Relaxed surfaces of Ru6CoIn (P4/mmm)

Miller indices refer to the conventional cell with roughly a = 3.8 Å, c = 8.0 Å. A slab's termination, or an adsorbate's site, needn't be the most stable one. Unless it was free, the lattice is the bulk crystal's, which may come from another functional.

A (112) slab (5 Co, 5 In and 30 Ru atoms, net moment 16.3 μB), relaxed in r2SCAN:
40
Lattice="5.3642 0 0 0 9.4695 0 0 0 23.4271" pbc="T T F"
In 2.682 6.405 6.84
Ru 1.384 3.916 7.317
Ru 3.98 3.916 7.317
Ru 0 1.678 7.445
Co 2.682 1.689 7.383
Ru 0 6.537 7.393
Ru 1.32 8.836 7.446
Ru 4.044 8.836 7.446
Ru 1.353 2.433 9.42
Ru 4.011 2.433 9.42
Ru 2.682 5.002 9.418
Co 0 0.208 9.539
In 0 4.913 9.518
Ru 1.38 7.395 9.522
Ru 3.985 7.395 9.522
Ru 2.682 0.179 9.586
Ru 1.353 0.898 11.654
Ru 4.011 0.898 11.654
Ru 0 3.392 11.714
In 2.682 3.392 11.714
Ru 0 8.127 11.714
Co 2.682 8.127 11.714
Ru 1.353 5.887 11.774
Ru 4.011 5.887 11.774
Ru 2.682 6.605 13.841
In 0 1.872 13.909
Co 0 6.577 13.888
Ru 1.38 8.859 13.905
Ru 3.985 8.859 13.905
Ru 2.682 1.782 14.009
Ru 1.353 4.352 14.007
Ru 4.011 4.352 14.007
Ru 0 0.247 16.034
Ru 0 5.106 15.982
Co 2.682 5.096 16.044
Ru 1.32 7.418 15.981
Ru 4.044 7.418 15.981
Ru 1.384 2.869 16.11
Ru 3.98 2.869 16.11
In 2.682 0.38 16.587

A (312) slab (9 Co, 9 In and 54 Ru atoms, net moment 35.4 μB), relaxed in r2SCAN:
72
Lattice="9.4695 0 0 3.3923 10.3411 0 0 0 23.6782" pbc="T T F"
In 9.387 1.399 6.986
Ru 5.428 4.008 7.439
Ru 6.073 6.613 7.371
Ru 7.306 9.282 7.419
Co 4.76 1.398 7.473
Ru 10.707 3.869 7.483
Ru 11.137 6.518 7.481
Ru 12.047 9.069 7.52
In 8.077 4.752 7.869
Ru 2.427 1.933 8.295
Ru 3.966 7.153 8.301
Ru 8.846 7.475 8.268
Ru 4.877 9.866 8.364
Ru 6.963 2.142 8.487
Co 3.281 4.691 8.506
Ru 9.669 9.889 8.521
Ru 8.503 0.215 9.527
Ru 9.356 2.795 9.464
Ru 10.361 5.45 9.518
Ru 4.037 0.227 9.581
Ru 5.595 5.241 9.607
In 6.416 7.947 9.605
Co 11.111 7.942 9.586
Ru 4.703 2.77 9.659
Ru 7.983 5.967 10.529
Ru 8.938 8.709 10.636
In 1.494 0.941 10.749
Co 6.245 0.897 10.729
Ru 6.996 3.419 10.703
Ru 2.462 3.527 10.652
Ru 3.22 6.064 10.705
Ru 3.952 8.582 10.658
Ru 4.001 1.66 11.828
Co 4.735 4.174 11.839
In 9.47 4.174 11.839
Ru 10.455 6.805 11.805
Ru 6.431 9.344 11.839
Ru 11.166 9.344 11.839
Ru 8.484 1.542 11.874
Ru 5.469 6.688 11.85
In 7.975 7.406 12.929
Co 3.225 7.451 12.95
Ru 6.249 2.283 12.974
Ru 7.008 4.821 13.026
Ru 2.473 4.929 12.975
Ru 3.924 9.98 13.042
Ru 8.91 10.107 13.02
Ru 1.486 2.38 13.15
Ru 4.767 5.577 14.019
In 3.053 0.4 14.073
Co 7.828 0.406 14.093
Ru 3.875 3.107 14.071
Ru 5.432 8.121 14.098
Ru 8.578 2.898 14.16
Ru 9.583 5.553 14.215
Ru 10.436 8.132 14.151
Co 6.189 3.656 15.172
Ru 2.506 6.206 15.192
Ru 3.193 8.799 15.158
Ru 7.985 8.822 15.314
Ru 0.623 0.873 15.41
Ru 5.503 1.194 15.378
Ru 7.042 6.415 15.383
In 1.392 3.596 15.809
Ru 7.802 1.829 16.197
Ru 4.041 4.339 16.239
Ru 8.232 4.478 16.195
Co 4.709 6.949 16.206
Ru 10.285 9.62 16.158
Ru 3.397 1.734 16.307
Ru 5.556 9.406 16.259
In 9.552 6.949 16.693

A (001) slab (2 Co, 2 In and 12 Ru atoms, net moment 8.7 μB), relaxed in r2SCAN with the first 6 atoms held:
16
Lattice="3.793 0 0 0 3.793 0 0 0 27.9299" pbc="T T F"
Co 0 0 11.112
Ru 1.897 1.897 11.112
Ru 1.897 0 12.916
Ru 0 1.897 12.916
Ru 0 0 15.014
In 1.897 1.897 15.014
In 1.897 1.897 6.922
Ru 0 0 7.442
Ru 1.897 0 9.265
Ru 0 1.897 9.265
Ru 1.897 0 17.106
Ru 0 1.897 17.106
Co 0 0 18.948
Ru 1.897 1.897 18.893
Ru 1.897 0 20.709
Ru 0 1.897 20.709

A (214) slab (9 Co, 9 In and 54 Ru atoms, net moment 30 μB), relaxed in r2SCAN with the first 26 atoms held:
72
Lattice="8.4815 0 0 3.3926 10.341 0 0 0 25.4931" pbc="T T F"
Ru 4.241 3.982 10.603
Ru 5.937 2.064 11.146
In 7.633 7.235 11.146
Ru 8.481 9.93 11.05
Ru 6.785 4.539 11.243
Ru 7.633 0.146 11.69
Co 8.481 2.621 11.786
Ru 10.178 7.791 11.786
Ru 9.33 5.095 11.883
Ru 1.696 0.702 12.33
Ru 2.544 3.177 12.427
In 4.241 8.348 12.427
Ru 3.393 5.652 12.523
Ru 4.241 1.259 12.97
Co 5.089 3.734 13.067
Ru 6.785 8.904 13.067
Ru 5.937 6.208 13.163
Ru 6.785 1.815 13.61
Ru 7.633 4.29 13.707
In 9.33 9.461 13.707
Ru 8.481 6.765 13.803
Ru 0.848 2.372 14.25
Co 1.696 4.847 14.347
Ru 3.393 10.017 14.347
Ru 2.544 7.321 14.443
Ru 3.393 2.928 14.891
In 9.235 3.886 7.076
Ru 10.284 6.518 7.369
Ru 8.564 1.181 7.518
Ru 11.111 9.099 7.473
Ru 4.21 7.187 8.002
Ru 2.518 1.862 8.119
Ru 3.319 4.328 8.096
Co 5.093 9.623 8.078
In 5.992 4.973 8.222
Ru 6.713 7.705 8.571
Ru 5.014 2.368 8.725
Ru 7.605 10.212 8.719
Ru 9.274 8.251 8.966
Ru 8.468 5.529 9.186
Co 6.775 0.399 9.257
Ru 7.611 2.885 9.27
Ru 3.351 8.824 9.798
Ru 0.794 0.947 9.927
Ru 1.635 3.421 9.911
In 2.529 6.116 9.936
Ru 5.929 9.354 10.41
Co 3.382 1.488 10.53
Ru 5.135 6.573 10.469
In 2.556 0.238 14.943
Ru 4.241 5.387 14.912
Ru 5.045 7.875 15.066
Ru 5.899 3.451 15.559
Co 6.775 5.982 15.586
Ru 5.082 0.923 15.68
Ru 7.612 8.425 15.69
Ru 8.498 4.009 16.275
Ru 9.342 6.5 16.253
In 7.693 1.31 16.401
Ru 10.238 8.968 16.44
Ru 2.536 4.53 16.737
Ru 1.761 2.017 16.778
Co 3.388 7.044 16.82
Ru 4.251 9.47 16.873
Ru 5.087 5.096 17.348
Ru 5.953 7.622 17.39
Ru 6.718 10.141 17.512
Ru 5.68 0.28 18.031
In 4.073 2.557 18.034
Ru 6.714 3.258 17.991
Ru 7.537 5.659 17.953
Co 8.387 8.168 17.977

A (114) slab (7 Co, 7 In and 42 Ru atoms, net moment 29 μB), relaxed in r2SCAN:
56
Lattice="5.3642 0 0 0 13.2663 0 0 0 25.2268" pbc="T T F"
Ru 1.342 0.072 7.359
Ru 4.022 0.072 7.359
In 2.682 8.961 7.675
Co 0 2.21 7.991
Ru 2.682 2.187 8.049
Ru 0 9.323 8.129
Ru 1.326 4.322 8.622
Ru 4.038 4.322 8.622
Ru 1.405 11.279 8.796
Ru 3.959 11.279 8.796
In 0 6.746 9.048
Ru 2.682 6.795 9.454
Ru 0 0.147 9.572
Co 2.682 0.146 9.589
Ru 1.332 2.275 10.172
Ru 4.032 2.275 10.172
Ru 1.362 9.041 10.348
Ru 4.002 9.041 10.348
In 2.682 4.599 11.017
Ru 0 4.678 10.961
Co 0 11.211 11.072
Ru 2.682 11.192 11.164
Ru 1.336 0.075 11.78
Ru 4.028 0.075 11.78
Ru 1.322 6.929 11.831
Ru 4.043 6.929 11.831
In 0 2.421 12.613
Ru 2.682 2.421 12.613
Ru 0 9.055 12.613
Co 2.682 9.055 12.613
Ru 1.336 4.768 13.447
Ru 4.028 4.768 13.447
Ru 1.322 11.18 13.395
Ru 4.043 11.18 13.395
Ru 2.682 6.917 14.062
In 2.682 0.244 14.21
Co 0 6.898 14.155
Ru 0 0.164 14.266
Ru 1.362 9.069 14.879
Ru 4.002 9.069 14.879
Ru 1.332 2.568 15.055
Ru 4.032 2.568 15.055
Co 2.682 4.697 15.637
Ru 0 4.696 15.655
Ru 2.682 11.314 15.773
In 0 11.363 16.178
Ru 1.405 6.83 16.431
Ru 3.959 6.83 16.431
Ru 1.326 0.521 16.605
Ru 4.038 0.521 16.605
Ru 0 8.787 17.097
Co 0 2.633 17.236
Ru 2.682 2.656 17.178
In 2.682 9.148 17.552
Ru 1.342 4.771 17.867
Ru 4.022 4.771 17.867

A (213) slab (8 Co, 8 In and 48 Ru atoms, net moment 24.5 μB), relaxed in r2SCAN with the first 24 atoms held:
64
Lattice="8.4815 0 0 -1.6963 9.3164 0 0 0 25.5119" pbc="T T F"
Ru 3.393 3.706 10.762
Ru 2.544 8.364 10.762
Ru 4.241 6.39 11.037
Ru 5.089 1.486 11.197
In 5.937 4.17 11.473
Co 5.089 8.828 11.473
Ru 6.785 6.853 11.748
Ru 7.633 1.949 11.908
Ru 0 4.633 12.183
Ru -0.848 9.291 12.183
Ru 0.848 7.316 12.458
Ru 1.696 2.413 12.618
Co 3.393 0.438 12.894
In 2.544 5.096 12.894
Ru 3.393 7.78 13.169
Ru 4.241 2.876 13.329
Ru 5.937 0.901 13.604
Ru 5.089 5.559 13.604
Ru 5.937 8.243 13.879
Ru 6.785 3.339 14.039
Co 0 1.365 14.314
In -0.848 6.023 14.314
Ru 0 8.706 14.59
Ru 0.848 3.802 14.75
In 7.609 1.382 7.07
Co 6.88 6.096 7.424
Ru 0.031 4.053 7.702
Ru -0.761 8.59 7.764
Ru 1.679 1.752 8.05
Ru 0.826 6.53 8.082
In 4.317 2.374 8.271
Ru 2.525 4.562 8.335
Ru 1.673 9.026 8.419
Co 3.394 6.985 8.722
Ru 5.011 5.027 8.929
Ru 5.927 0.178 9.105
Ru 6.784 2.755 9.294
Ru 5.943 7.463 9.388
Ru -0.009 0.585 9.721
Ru -0.837 5.468 9.65
In 0.846 3.226 10.118
Co 0.013 7.911 10.083
Ru 1.733 5.924 10.333
Ru 2.617 1.065 10.445
Ru 2.568 1.822 14.956
Ru 1.641 6.576 15.075
Ru 2.478 9.123 15.336
Ru 3.396 4.257 15.438
In 4.24 6.945 15.644
Co 5.097 2.329 15.711
Ru 6.856 0.263 16.109
Ru 7.651 2.712 16.349
Ru 6.004 4.731 16.331
Ru 6.76 7.474 16.477
Ru 0.88 0.667 16.633
Ru 0.081 5.169 16.793
Co 1.699 3.209 17.04
Ru 3.378 1.165 17.352
Ru 2.576 5.635 17.436
In 0.762 7.816 17.574
Ru 4.161 3.61 17.681
Ru 3.469 8.448 17.706
Ru 5.8 1.522 17.969
Ru 4.956 6.184 18.12

A (213) slab (8 Co, 8 In and 48 Ru atoms, net moment 26.2 μB), relaxed in r2SCAN with the first 24 atoms held:
64
Lattice="8.4815 0 0 -1.6963 9.3164 0 0 0 25.6269" pbc="T T F"
Ru 5.089 1.486 10.762
In 5.937 4.17 11.037
Co 5.089 8.828 11.037
Ru 6.785 6.853 11.312
Ru 7.633 1.949 11.473
Ru 0 4.633 11.748
Ru -0.848 9.291 11.748
Ru 0.848 7.316 12.023
Ru 1.696 2.413 12.183
Co 3.393 0.438 12.458
In 2.544 5.096 12.458
Ru 3.393 7.78 12.733
Ru 4.241 2.876 12.894
Ru 5.937 0.901 13.169
Ru 5.089 5.559 13.169
Ru 5.937 8.243 13.444
Ru 6.785 3.339 13.604
Co 0 1.365 13.879
In -0.848 6.023 13.879
Ru 0 8.706 14.154
Ru 0.848 3.802 14.314
Ru 2.544 1.828 14.59
Ru 1.696 6.486 14.59
Ru 2.544 9.17 14.865
Ru -0.766 8.562 7.408
Ru 1.78 1.6 7.669
In 4.384 2.343 7.716
Ru 0.95 6.567 7.72
Ru 2.715 4.602 7.904
Ru 1.69 8.972 8.041
Co 3.429 7.026 8.302
Ru 5.077 5.01 8.576
Ru 5.917 0.195 8.717
Ru 6.714 2.677 9.003
Ru 5.901 7.516 9.02
Ru -0.957 5.528 9.126
Ru -0.049 0.651 9.242
In 0.777 3.337 9.468
Co 0.008 7.879 9.67
Ru 1.728 5.909 9.93
Ru 2.588 1.077 10.038
Ru 3.39 3.609 10.242
Ru 2.556 8.38 10.423
Ru 4.248 6.363 10.611
Ru 3.39 4.278 15.023
In 4.25 6.969 15.245
Co 5.1 2.278 15.27
Ru 6.819 0.29 15.611
Ru 5.936 4.746 15.736
Ru 7.635 2.773 15.936
Ru 6.8 7.443 16.054
Ru 0.841 0.712 16.325
Ru 0.071 5.167 16.469
Co 1.677 3.176 16.693
Ru 3.433 1.156 16.943
Ru 2.609 5.608 17.021
In 0.812 7.811 17.03
Ru 4.245 3.608 17.269
Ru 3.444 8.467 17.3
Ru 5.951 1.567 17.605
Ru 5.059 6.102 17.678
Co 6.695 4.041 17.967
Ru -0.099 2.117 18.271
In 6.002 8.705 18.376

A (110) slab (4 Co, 4 In and 24 Ru atoms, net moment 12 μB), relaxed in r2SCAN with the first 12 atoms held:
32
Lattice="5.3642 0 0 0 7.8037 0 0 0 25.1483" pbc="T T F"
Ru 0 0 11.233
In 2.682 0 11.233
Co 0 3.902 11.233
Ru 2.682 3.902 11.233
Ru 1.341 2.098 12.574
Ru 4.023 2.098 12.574
Ru 1.341 5.706 12.574
Ru 4.023 5.706 12.574
In 0 0 13.915
Ru 2.682 0 13.915
Ru 0 3.902 13.915
Co 2.682 3.902 13.915
Ru 1.393 5.772 7.436
Ru 3.972 5.772 7.436
In 0 0.297 8.211
Co 2.682 3.967 8.601
Ru 2.682 7.716 8.608
Ru 0 3.92 8.697
Ru 1.37 2.075 9.852
Ru 3.994 2.075 9.852
Ru 1.302 5.759 9.876
Ru 4.062 5.759 9.876
Ru 1.38 2.045 15.272
Ru 3.984 2.045 15.272
Ru 1.312 5.729 15.296
Ru 4.052 5.729 15.296
Ru 0 0.088 16.54
Co 0 3.837 16.547
Ru 2.682 3.883 16.451
In 2.682 7.507 16.937
Ru 1.289 2.031 17.712
Ru 4.075 2.031 17.712

A (111) slab (5 Co, 5 In and 30 Ru atoms, net moment 17.7 μB), relaxed in r2SCAN with the first 16 atoms held:
40
Lattice="5.3642 0 0 2.6821 8.2518 0 0 0 26.4205" pbc="T T F"
In 2.682 5.636 11.015
Ru 5.364 5.636 11.015
Ru 1.341 3.217 11.601
Ru 4.023 3.217 11.601
Co 2.682 1.075 12.283
Ru 5.364 1.075 12.283
Ru 4.023 7.184 12.965
Ru 6.705 7.184 12.965
Ru 2.682 4.765 13.551
In 5.364 4.765 13.551
Ru 1.341 2.345 14.138
Ru 4.023 2.345 14.138
Ru 2.682 0.203 14.819
Co 5.364 0.203 14.819
Ru 4.023 6.312 15.501
Ru 6.705 6.312 15.501
Co 2.682 2.654 7.43
Ru 5.364 2.686 7.479
Ru 1.33 0.568 8.008
Ru 4.034 0.568 8.008
In 5.364 6.332 8.024
Ru 2.682 6.56 8.553
Ru 1.367 4.124 9.045
Ru 3.997 4.124 9.045
Ru 2.682 1.932 9.825
Co 5.364 1.903 9.82
Ru 4.076 7.977 10.378
Ru 6.652 7.977 10.378
In 2.682 3.892 16.04
Ru 5.364 3.834 16.202
Ru 1.288 1.525 16.715
Ru 4.076 1.525 16.715
Ru 2.682 7.546 17.312
Co 5.364 7.513 17.404
Ru 4.025 5.393 17.956
Ru 6.703 5.393 17.956
Ru 2.682 2.927 18.523
Ru 1.37 0.745 19.025
Ru 3.994 0.745 19.025
In 5.364 3.208 19.101

A (212) slab (7 Co, 7 In and 42 Ru atoms, net moment 21.4 μB), relaxed in r2SCAN with the first 24 atoms held:
56
Lattice="8.4815 0 0 1.6963 8.5093 0 0 0 24.6486" pbc="T T F"
Ru 1.696 4.967 10.321
Ru 5.089 0.443 10.438
Ru 3.393 2.705 10.38
Co 8.481 6.96 10.38
Ru 4.241 5.305 11.099
Ru 7.633 0.782 11.216
In 5.937 3.043 11.158
Ru 2.544 7.298 11.158
Ru 8.481 3.382 11.935
Ru 6.785 5.643 11.877
Co 5.089 7.636 11.935
Ru 1.696 1.12 11.994
In 2.544 3.72 12.713
Ru 9.33 5.981 12.655
Ru 7.633 7.974 12.713
Ru 4.241 1.458 12.772
Ru 3.393 6.32 13.433
Ru 6.785 1.796 13.549
Ru 5.089 4.058 13.491
Co 1.696 8.312 13.491
Ru 5.937 6.658 14.21
Ru 2.544 0.141 14.269
Ru 0.848 2.134 14.327
In 7.633 4.396 14.269
Ru 1.579 1.065 7.462
Ru 8.407 3.587 7.455
Co 6.845 5.709 7.456
Ru 5.126 7.753 7.485
In 4.278 1.88 7.657
Ru 2.402 3.935 8.122
Ru 9.336 5.992 8.19
Ru 7.583 8.118 8.238
Ru 5.029 4.307 8.739
Ru 1.669 8.294 8.724
Ru 6.79 1.973 8.757
Co 3.422 6.275 8.84
Ru 7.643 4.627 9.562
Ru 2.637 0.152 9.662
In 0.837 2.323 9.673
Ru 5.933 6.606 9.658
Co 5.109 0.479 14.994
Ru 3.396 2.504 15.095
Ru 1.736 4.769 15.132
Ru 8.54 6.93 15.053
Ru 7.633 0.798 15.715
Ru 2.566 7.267 15.712
Ru 6.01 2.775 15.944
In 4.262 5.023 16.137
Co 1.681 1.099 16.469
Ru 8.474 3.175 16.546
Ru 6.862 5.526 16.52
Ru 5.181 7.658 16.456
Ru 4.223 1.481 17.164
Ru 7.598 7.914 17.17
Ru 2.315 3.328 17.298
In 9.393 5.755 17.641

A (113) slab (6 Co, 6 In and 36 Ru atoms, net moment 22 μB), relaxed in r2SCAN with the first 20 atoms held:
48
Lattice="5.3642 0 0 2.6821 11.2089 0 0 0 25.0516" pbc="T T F"
Ru 1.341 4.935 10.373
Ru 4.023 4.935 10.373
Ru 2.682 7.358 10.945
In 5.364 7.358 10.945
Ru 4.023 9.781 11.517
Ru 6.705 9.781 11.517
Co 2.682 0.791 11.878
Ru 5.364 0.791 11.878
Ru 1.341 3.01 12.24
Ru 4.023 3.01 12.24
In 2.682 5.433 12.812
Ru 5.364 5.433 12.812
Ru 4.023 7.856 13.384
Ru 6.705 7.856 13.384
Co 2.682 10.075 13.745
Ru 5.364 10.075 13.745
Ru 1.341 1.085 14.107
Ru 4.023 1.085 14.107
Ru 2.682 3.508 14.679
In 5.364 3.508 14.679
In 5.364 11.145 7.006
Ru 5.364 0.336 7.38
Ru 1.391 2.377 7.849
Ru 3.973 2.377 7.849
Co 2.682 4.621 8.226
Ru 5.364 4.566 8.275
Ru 4.023 6.766 8.607
Ru 6.706 6.766 8.607
In 2.682 9.215 8.83
Ru 5.364 9.327 9.138
Ru 1.362 0.475 9.623
Ru 4.002 0.475 9.623
Co 5.364 2.702 10.017
Ru 2.682 2.672 10.119
Ru 4.014 5.936 15.227
Ru 6.714 5.936 15.227
Ru 2.682 8.136 15.58
Co 5.364 8.187 15.588
Ru 3.982 10.426 16.021
Ru 6.746 10.426 16.021
Ru 5.364 1.477 16.414
In 2.682 1.528 16.877
Ru 1.392 4.042 17.004
Ru 3.972 4.042 17.004
Ru 5.364 6.244 17.322
Co 2.682 6.238 17.363
Ru 4.016 8.457 17.747
Ru 6.713 8.457 17.747

A (311) slab (9 Co, 9 In and 54 Ru atoms, net moment 27.1 μB), relaxed in r2SCAN with the first 28 atoms held:
72
Lattice="8.6767 0 0 -3.7023 10.9145 0 0 0 24.7712" pbc="T T F"
Ru -1.057 5.095 10.448
Ru 1.43 10.553 10.448
Co 5.167 4.236 10.767
Ru -1.022 9.693 10.767
Ru 2.716 3.376 11.085
Ru 5.203 8.833 11.085
Ru 0 2.636 11.359
In 2.487 8.094 11.359
Ru 5.961 1.897 11.634
Ru -0.228 7.354 11.634
Co 3.509 1.037 11.952
Ru 5.996 6.494 11.952
Ru 1.057 0.177 12.271
Ru 3.545 5.634 12.271
In 0.829 4.895 12.545
Ru 3.316 10.352 12.545
Ru 6.79 4.155 12.819
Ru 0.601 9.612 12.819
Ru 4.338 3.295 13.138
Co -1.851 8.753 13.138
Ru 1.886 2.436 13.456
Ru 4.374 7.893 13.456
In 7.848 1.696 13.73
Ru 1.658 7.153 13.73
Ru 5.132 0.956 14.005
Ru -1.057 6.414 14.005
Ru 2.68 0.097 14.323
Co 5.167 5.554 14.323
Co 5.07 2.852 7.465
In 2.495 6.675 7.509
Ru -0.981 8.59 7.481
Ru 2.65 1.912 7.656
Ru 5.182 7.624 7.767
Ru 0.091 1.068 7.884
Ru 5.968 0.532 8.153
Ru -0.237 6.215 8.274
Co -0.17 10.73 8.518
Ru 5.989 5.13 8.561
Ru -2.687 9.884 8.598
In 0.718 3.63 8.665
Ru 3.488 4.256 8.781
Ru 3.342 8.947 8.923
Ru 0.833 8.355 9.09
Ru 6.843 2.732 9.204
Co -1.893 7.423 9.626
Ru 4.311 1.954 9.742
Ru 4.311 6.525 9.832
Ru 1.842 1.217 9.939
Ru 1.676 5.784 10.087
In 7.827 0.329 10.224
Ru 2.704 4.741 14.649
Ru 5.165 10.151 14.588
In 2.455 9.442 14.889
Ru -0.059 4.063 15.035
Ru -0.194 8.524 15.116
Ru 6.029 3.279 15.267
Co 3.482 2.367 15.442
Ru -2.664 7.89 15.369
Ru 0.966 1.474 15.889
Ru 3.606 7.089 15.891
Ru 7.042 0.781 16.162
Ru -1.829 5.598 16.313
Ru 4.332 0.085 16.424
Ru 4.308 4.608 16.502
In 1.049 6.16 16.469
Co -1.822 10.009 16.514
Ru 1.862 3.534 16.81
Ru 4.364 9.337 16.839
Ru 1.299 8.83 17.199
Ru 5.146 2.156 17.292
Ru -1.015 7.703 17.355
In -0.832 3.055 17.545

A (221) slab (8 Co, 8 In and 48 Ru atoms, net moment 30.3 μB), relaxed in r2SCAN with the first 26 atoms held:
64
Lattice="5.3642 0 0 2.6821 15.8362 0 0 0 25.6045" pbc="T T F"
Ru 2.682 14.928 10.82
In 5.364 14.928 10.82
Ru 4.023 9.077 11.175
Ru 6.705 9.077 11.175
Ru 2.682 2.937 11.481
Co 5.364 2.937 11.481
Ru 4.023 12.633 11.786
Ru 6.705 12.633 11.786
In 2.682 6.782 12.141
Ru 5.364 6.782 12.141
Ru 1.341 0.932 12.497
Ru 4.023 0.932 12.497
Ru 2.682 10.628 12.802
Co 5.364 10.628 12.802
Ru 1.341 4.488 13.108
Ru 4.023 4.488 13.108
In 2.682 14.473 13.463
Ru 5.364 14.473 13.463
Ru 4.023 8.623 13.818
Ru 6.705 8.623 13.818
Co 2.682 2.483 14.124
Ru 5.364 2.483 14.124
Ru 4.023 12.179 14.43
Ru 6.705 12.179 14.43
Ru 2.682 6.328 14.785
In 5.364 6.328 14.785
Ru 1.386 1.75 7.418
Ru 3.978 1.75 7.418
In 2.682 15.166 7.797
Ru 5.364 15.49 8.248
Ru 3.989 9.428 8.742
Ru 6.739 9.428 8.742
Co 2.682 3.316 8.876
Ru 5.364 3.363 8.985
In 5.364 7.01 9.137
Ru 4.001 13.148 9.212
Ru 6.727 13.148 9.212
Ru 2.682 7.354 9.575
Ru 1.302 1.347 9.833
Ru 4.062 1.347 9.833
Co 2.682 11.132 10.132
Ru 5.364 11.144 10.138
Ru 1.371 4.978 10.433
Ru 3.993 4.978 10.433
Ru 1.314 0.429 15.177
Ru 4.051 0.429 15.177
Ru 5.364 10.138 15.411
Co 2.682 10.182 15.373
Ru 1.386 4.082 15.779
Ru 3.978 4.082 15.779
Ru 2.682 13.894 16.031
In 5.364 14.195 16.444
Ru 4.043 8.13 16.518
Ru 6.686 8.13 16.518
Ru 2.682 2.067 16.626
Co 5.364 2.09 16.721
Ru 4.004 11.761 16.949
Ru 6.725 11.761 16.949
Ru 5.364 5.788 17.356
In 2.682 6.093 17.837
Ru 2.682 9.779 17.853
Co 5.364 9.819 17.876
Ru 1.293 3.669 18.183
Ru 4.072 3.669 18.183

A (101) slab (8 Co, 8 In and 48 Ru atoms, net moment 25.2 μB), relaxed in r2SCAN with the first 24 atoms held:
64
Lattice="7.5861 0 0 0 8.6767 0 0 0 28.0656" pbc="T T F"
Ru 0 2.645 12.199
Ru 3.793 2.645 12.199
Ru 1.897 7.247 12.327
Ru 5.69 7.247 12.327
Co 0 0.193 13.116
Co 3.793 0.193 13.116
In 1.897 4.531 13.116
In 5.69 4.531 13.116
Ru 1.897 1.816 13.905
Ru 5.69 1.816 13.905
Ru 0 6.418 14.033
Ru 3.793 6.418 14.033
Ru 0 3.702 14.822
Ru 3.793 3.702 14.822
Ru 1.897 8.041 14.822
Ru 5.69 8.041 14.822
Ru 0 0.987 15.61
Ru 3.793 0.987 15.61
Ru 1.897 5.589 15.739
Ru 5.69 5.589 15.739
In 1.897 2.873 16.527
In 5.69 2.873 16.527
Co 0 7.212 16.527
Co 3.793 7.212 16.527
Ru 0 0.986 7.316
Ru 0 7.158 8.13
Ru 1.821 2.666 8.184
Ru 5.765 2.666 8.184
Ru 3.793 8.042 8.21
Ru 3.793 4.079 8.722
Ru 0 4.358 8.841
Ru 1.71 0.251 8.882
Ru 5.876 0.251 8.882
In 2.065 6.131 9.445
In 5.521 6.131 9.445
Co 3.793 1.81 9.719
Co 0 1.964 9.797
Ru 1.927 3.511 10.502
Ru 5.659 3.511 10.502
Ru 0 8.016 10.589
Ru 3.793 8.006 10.72
Ru 0 5.437 11.33
Ru 3.793 5.366 11.392
Ru 1.882 1.007 11.481
Ru 5.704 1.007 11.481
Ru 1.921 0.188 17.348
Ru 5.666 0.188 17.348
Ru 0 4.799 17.338
Ru 3.793 4.694 17.587
Ru 1.886 6.384 18.133
Ru 5.7 6.384 18.133
Ru 3.793 1.826 18.229
Ru 0 1.981 18.315
Ru 0 8.104 18.975
Ru 3.793 8.058 18.976
Ru 1.593 3.864 19.182
Ru 5.993 3.864 19.182
Co 0 5.728 19.77
Co 3.793 5.773 19.908
Ru 3.793 3.392 20.09
In 1.865 1.232 20.284
In 5.721 1.232 20.284
Ru 1.889 7.158 20.58
Ru 5.697 7.158 20.58

A (211) slab (7 Co, 7 In and 42 Ru atoms, net moment 23.8 μB), relaxed in r2SCAN with the first 22 atoms held:
56
Lattice="8.4815 0 0 -3.3926 7.986 0 0 0 25.9608" pbc="T T F"
Ru 6.785 1.081 10.908
Ru 0.848 5.074 10.908
Ru 5.089 3.311 11.292
Ru -0.848 7.017 11.354
In 0.848 1.261 11.737
Co 3.393 5.254 11.737
Ru -0.848 3.491 12.12
Ru 1.696 7.197 12.183
Ru 3.393 1.441 12.566
Ru 5.937 5.434 12.566
Ru 1.696 3.671 12.949
Ru 4.241 7.378 13.012
In 5.937 1.621 13.395
Co 0 5.614 13.395
Ru 4.241 3.851 13.778
Ru -1.696 7.558 13.84
Ru 0 1.802 14.224
Ru 2.544 5.795 14.224
Ru -1.696 4.031 14.607
Ru 0.848 7.738 14.669
In 2.544 1.982 15.052
Co 5.089 5.975 15.052
Ru 3.442 6.326 7.443
Ru 5.071 0.153 7.764
In 7.754 0.887 7.915
Ru -0.882 4.419 7.913
Ru 3.299 2.488 8.158
Ru -2.615 6.45 8.245
Co 1.745 4.61 8.484
Ru -0.006 6.552 8.748
Ru 5.782 2.674 8.784
Ru 1.688 0.709 9.18
Ru 4.235 4.7 9.332
Ru 0.004 2.906 9.601
Ru 2.619 6.714 9.722
Co -1.751 4.872 10.146
In 4.217 0.869 10.156
Ru 2.521 3.125 10.459
Ru 5.014 6.875 10.516
Ru 0.797 4.129 15.436
Ru 3.407 7.972 15.532
Ru -0.786 6.171 15.836
Ru 5.146 2.229 15.959
Ru 0.851 0.126 16.319
Ru 3.418 4.339 16.319
Co 1.67 6.303 16.663
Ru 5.939 4.541 17.003
In -0.826 2.241 17.06
Ru 3.315 0.441 17.195
Ru 4.213 6.496 17.37
Ru 1.837 2.597 17.497
Ru 5.655 0.354 17.813
Ru 0.098 4.736 17.784
Co -1.712 6.607 18.123
Ru 2.426 4.859 18.536
In 4.363 2.755 18.645
